Relaxed point defects in La6In3Mg20 (R-3m)

Each is one defect in a periodic cell, named by the atoms that it adds and removes. Nearby atoms may have rearranged, and its site needn't be the most stable one. Unless it was free, the lattice is the bulk crystal's, which may come from another functional.

One interstitial H atom (HIn3La6Mg20, net moment 0.8 μB), relaxed in r2SCAN with the lattice free:
30
Lattice="-5.1166 2.9478 8.3466 -5.1166 -2.9478 -8.3466 0 -5.9384 8.3619" pbc="T T T"
Mg -2.591 -1.471 -4.161
Mg -5.152 -2.938 -4.043
Mg -5.152 -4.803 -1.429
Mg -6.738 -2.029 -1.443
Mg -3.565 -2.029 -1.443
H -5.152 -6.831 -0.685
In -2.589 -4.421 0.018
Mg -5.152 -2.955 1.132
La -5.152 -6.424 1.651
La -8.185 -1.213 1.656
La -2.119 -1.213 1.656
Mg -7.649 -4.392 3.222
Mg -2.655 -4.392 3.222
Mg -5.152 -0.077 3.197
Mg -5.152 -2.947 4.183
Mg -0.035 -2.949 4.169
Mg -2.596 1.477 4.185
Mg -5.152 -5.836 5.19
Mg -7.66 -1.54 5.181
Mg -2.644 -1.54 5.181
La -5.152 0.503 6.706
La -8.24 -4.698 6.753
La -2.064 -4.698 6.753
Mg -5.152 -2.983 7.238
In -5.152 -5.93 8.372
In -2.599 -1.473 8.364
Mg -6.736 -3.884 9.826
Mg -3.568 -3.884 9.826
Mg -5.152 -1.156 9.821
Mg -5.152 -2.976 12.428
